Relaxed crystal structures

RuTa3S8 (Imm2), relaxed in optB86b-vdW:
{"group": "Imm2", "cell": {"a": 3.322, "b": 23.896, "c": 5.62}, "sites": [["Ru", "2a", 0, 0, 0], ["Ta", "2b", 0, 0.5, -0.0081], ["Ta", "4d", 0, 0.2505, 0.0108], ["S", "4d", 0, 0.0654, 0.3247], ["S", "4d", 0, 0.1834, 0.6768], ["S", "4d", 0, 0.3153, 0.6744], ["S", "4d", 0, 0.4383, 0.3389]]}

Cu3RuS8 (R-3), relaxed in optB86b-vdW:
{"group": "R-3", "cell": {"a": 8.09, "c": 10.012}, "sites": [["Ru", "3a", 0, 0, 0], ["Cu", "9e", 0.5, 0, 0], ["S", "6c", 0, 0, 0.3981], ["S", "18f", 0.2305, 0.9737, 0.8699]]}

Ag3RuS8 (R-3), relaxed in optB86b-vdW:
{"group": "R-3", "cell": {"a": 8.466, "c": 10.532}, "sites": [["Ru", "3a", 0, 0, 0], ["Ag", "9e", 0.5, 0, 0], ["S", "6c", 0, 0, 0.4039], ["S", "18f", 0.2159, 0.9639, 0.8731]]}

Ag3RuS8 (R-3), relaxed in r2SCAN+rVV10:
{"group": "R-3", "cell": {"a": 8.44, "c": 10.513}, "sites": [["Ru", "3a", 0, 0, 0], ["Ag", "9e", 0.5, 0, 0], ["S", "6c", 0, 0, 0.4049], ["S", "18f", 0.2155, 0.9624, 0.8727]]}

RuS6 (P21/c), relaxed in optB86b-vdW:
{"group": "P2_1/c", "cell": {"a": 9.209, "b": 5.693, "c": 5.797, "beta": 105.47}, "sites": [["Ru", "2a", 0, 0, 0], ["S", "4e", 0.0599, 0.6121, 0.908], ["S", "4e", 0.2565, 0.0569, 1.0983], ["S", "4e", 0.3563, 0.3711, 0.3335]]}

Ag3RuS8 (P2/m), relaxed in optB86b-vdW:
{"group": "P2/m", "cell": {"a": 4.824, "b": 7.981, "c": 5.891, "beta": 89.4}, "sites": [["Ru", "1a", 0, 0, 0], ["Ag", "1b", 0, 0.5, 0], ["Ag", "2l", 0.5, 0.2433, 0.5], ["S", "2m", 0.1585, 0, 0.3786], ["S", "2n", 0.1733, 0.5, 0.3994], ["S", "4o", 0.3144, 0.2199, 0.9101]]}

Au2RuS8 (P-1), relaxed in optB86b-vdW:
{"group": "P-1", "cell": {"a": 6.021, "b": 5.881, "c": 5.772, "alpha": 90.61, "beta": 87.28, "gamma": 87.23}, "sites": [["Ru", "1a", 0, 0, 0], ["Au", "1f", 0.5, 0, 0.5], ["Au", "1g", 0, 0.5, 0.5], ["S", "2i", 0.4229, 0.4086, 0.3829], ["S", "2i", 0.9072, 0.0964, 0.6249], ["S", "2i", 0.6204, 0.8985, 0.0871], ["S", "2i", 0.1006, 0.6098, 0.9013]]}

Ag3RuS8 (P21/c), relaxed in optB86b-vdW:
{"group": "P2_1/c", "cell": {"a": 5.969, "b": 5.963, "c": 13.646, "beta": 115.26}, "sites": [["Ru", "2a", 0, 0, 0], ["Ag", "2d", 0.5, 0, 0.5], ["Ag", "4e", 0.2437, 0.4968, 0.2477], ["S", "4e", 0.5755, 0.0889, 0.9547], ["S", "4e", 0.9487, 0.6202, 0.043], ["S", "4e", 0.094, 0.0878, 0.1842], ["S", "4e", 0.3837, 0.9008, 0.291]]}

Ag3RuS8 (P1), relaxed in optB86b-vdW:
{"group": "P1", "cell": {"a": 6.714, "b": 6.616, "c": 5.717, "alpha": 99.7, "beta": 97.84, "gamma": 104.01}, "sites": [["Ru", "1a", 0, 0, 0], ["Ag", "1a", 0.3861, 0.8133, 0.5505], ["Ag", "1a", 0.0637, 0.4272, 0.622], ["Ag", "1a", 0.4654, 0.5796, -0.0658], ["S", "1a", 0.3174, 0.9128, 0.1359], ["S", "1a", 0.6931, 0.0734, 0.8421], ["S", "1a", 0.1637, 0.3631, 0.1569], ["S", "1a", 0.8487, 0.6265, 0.8616], ["S", "1a", 0.875, 0.9687, 0.3571], ["S", "1a", 0.123, 0.0521, 0.6485], ["S", "1a", 0.5577, 0.1794, 0.1317], ["S", "1a", 0.9567, 0.5481, 0.214]]}
